Relaxed point defects in BeZn3Te4 (I-42m)

Each is one defect in a periodic cell, named by the atoms that it adds and removes. Nearby atoms may have rearranged, and its site needn't be the most stable one. Unless it was free, the lattice is the bulk crystal's, which may come from another functional.

One interstitial H atom (Be6HTe24Zn18, charge +1), loosely relaxed in HSE06:
49
Lattice="2.9857 -8.9571 -5.9596 2.9857 8.9571 -5.9596 8.9571 -2.9857 5.9596" pbc="T T T"
Zn 5.986 -2.971 -8.934
Zn 9.044 -0.089 -8.815
Zn 5.879 3.069 -8.817
Te 4.375 -4.368 -7.369
Te 7.545 -1.605 -7.31
Te 4.367 1.573 -7.31
Zn 6.383 -5.573 -6.282
Be 2.999 -2.962 -5.906
Be 9.01 -2.96 -5.91
Zn 5.976 0.006 -5.908
Zn 11.95 0.004 -5.922
Be 2.97 2.996 -5.918
Be 8.958 2.984 -5.929
Zn 5.961 5.963 -5.923
H 5.14 -6.817 -5.231
Te 13.474 -4.422 -4.504
Te 4.387 -1.56 -4.492
Te 10.387 -1.551 -4.499
Te 7.573 1.574 -4.518
Te 4.395 4.384 -4.504
Te 7.632 -4.316 -4.433
Te 4.162 -7.782 -4.301
Zn 2.943 0.013 -2.957
Zn 6.018 2.995 -2.978
Zn 11.933 2.987 -2.957
Zn 8.956 5.965 -2.956
Zn 9.001 -5.992 -2.925
Zn 11.928 -2.976 -2.939
Zn 5.951 -2.943 -2.927
Zn 8.967 0.007 -2.935
Te 10.527 -10.535 -1.392
Te 7.389 -7.364 -1.38
Te 4.575 -4.557 -1.383
Te 10.549 -4.562 -1.37
Te 1.4 -1.414 -1.387
Te 7.38 -1.392 -1.374
Te 4.598 1.388 -1.424
Te 10.545 1.411 -1.386
Te 7.383 4.572 -1.382
Zn 8.949 -2.99 0.034
Be 5.985 0.002 0.049
Zn 8.937 2.957 0.012
Be 11.844 5.88 -0.027
Te 10.543 -7.365 1.439
Te 7.373 -4.567 1.447
Te 4.565 -1.41 1.436
Te 10.527 -1.403 1.439
Te 7.381 1.397 1.461
Zn 8.961 -0.029 2.997

One interstitial H atom (Be6HTe24Zn18, atomic moments summing to 0.6 μB), relaxed in HSE06:
49
Lattice="2.9857 -8.9571 -5.9596 2.9857 8.9571 -5.9596 8.9571 -2.9857 5.9596" pbc="T T T"
Zn 5.985 -2.945 -8.929
Zn 9.002 -0.064 -8.844
Zn 5.889 3.03 -8.831
Te 4.398 -4.333 -7.38
Te 7.567 -1.612 -7.301
Te 4.344 1.587 -7.286
Zn 6.204 -5.756 -6.101
Be 3.011 -2.962 -5.933
Be 9.023 -2.961 -5.912
Zn 5.979 0.004 -5.925
Zn 5.968 5.968 -5.94
H 5.251 -6.737 -5.181
Te 13.434 -4.455 -4.528
Te 7.65 -4.317 -4.483
Te 4.394 -1.565 -4.498
Te 10.406 -1.545 -4.505
Te 7.586 1.583 -4.543
Te 4.388 4.4 -4.515
Te 4.038 -7.89 -4.175
Zn 8.989 -5.973 -2.957
Zn 5.987 -2.971 -2.963
Zn 8.968 0.007 -2.952
Zn 6.02 3.004 -3.003
Zn 11.948 -2.978 -2.936
Zn 2.987 0.023 -2.935
Te 4.64 1.415 -1.45
Te 10.536 -10.527 -1.382
Te 7.396 -7.363 -1.403
Te 4.58 -4.557 -1.402
Te 10.542 -4.559 -1.377
Te 1.401 -1.391 -1.379
Te 7.388 -1.401 -1.389
Te 10.543 1.411 -1.394
Te 7.389 4.579 -1.404
Zn 8.976 -8.93 0.031
Be 5.988 -5.966 0.007
Zn 8.958 -2.984 0.033
Be 5.975 0.001 0.01
Zn 8.907 2.936 0.005
Be 11.838 5.888 0.021
Be 11.904 0.007 0.061
Te 10.56 -7.356 1.44
Te 7.378 -4.562 1.446
Te 4.56 -1.399 1.424
Te 10.518 -1.402 1.47
Te 7.364 1.374 1.451
Zn 8.97 -5.959 3.006
Zn 5.981 -2.966 2.998
Zn 8.969 0.011 3.033

One interstitial H atom (Be6HTe24Zn18, charge -1), relaxed in HSE06:
49
Lattice="2.9857 -8.9571 -5.9596 2.9857 8.9571 -5.9596 8.9571 -2.9857 5.9596" pbc="T T T"
Zn 6.025 -2.964 -8.871
Te 7.604 -1.517 -7.352
Te 4.446 1.636 -7.352
Te 4.444 -4.378 -7.329
Be 3.021 -2.974 -5.935
Be 8.968 -2.942 -5.931
Zn 6.002 0.033 -5.936
Be 3.014 3 -5.938
Zn 5.969 -5.981 -5.829
Te 4.377 -7.576 -4.561
Te 7.59 -4.352 -4.501
Te 4.427 -1.551 -4.511
Te 10.39 -1.549 -4.507
Te 7.586 1.619 -4.507
Te 4.41 4.415 -4.508
Te 13.517 -4.393 -4.421
Zn 5.98 -8.833 -2.987
Zn 3.113 -5.974 -2.995
Zn 9.005 -5.951 -2.956
Zn 6.006 -2.957 -2.94
Zn 11.966 -2.928 -2.918
Zn 3.023 0.041 -2.945
Zn 8.992 0.033 -2.94
Zn 5.996 3.024 -2.937
Te 10.524 -10.458 -1.44
Te 7.423 -7.336 -1.373
Te 4.601 -4.529 -1.375
Te 10.57 -4.536 -1.377
Te 1.479 -1.428 -1.43
Te 7.403 -1.369 -1.383
Te 10.581 1.416 -1.389
Te 4.589 1.451 -1.378
H 10.412 4.465 -1.45
Te 7.37 4.63 -1.389
Be 11.231 5.264 -0.676
Zn 8.991 -8.927 0.036
Be 6.015 -5.931 0.023
Zn 3.013 -2.963 0.039
Zn 8.97 -2.972 0.033
Be 5.98 0.027 0.03
Zn 9.027 3.076 -0.008
Te 10.593 -7.376 1.439
Te 4.56 -1.357 1.435
Te 10.563 -1.383 1.443
Te 7.405 1.442 1.415
Te 7.401 -4.539 1.452
Zn 9.008 -5.959 2.997
Zn 5.982 -2.93 3.001
Zn 8.99 0.057 2.993
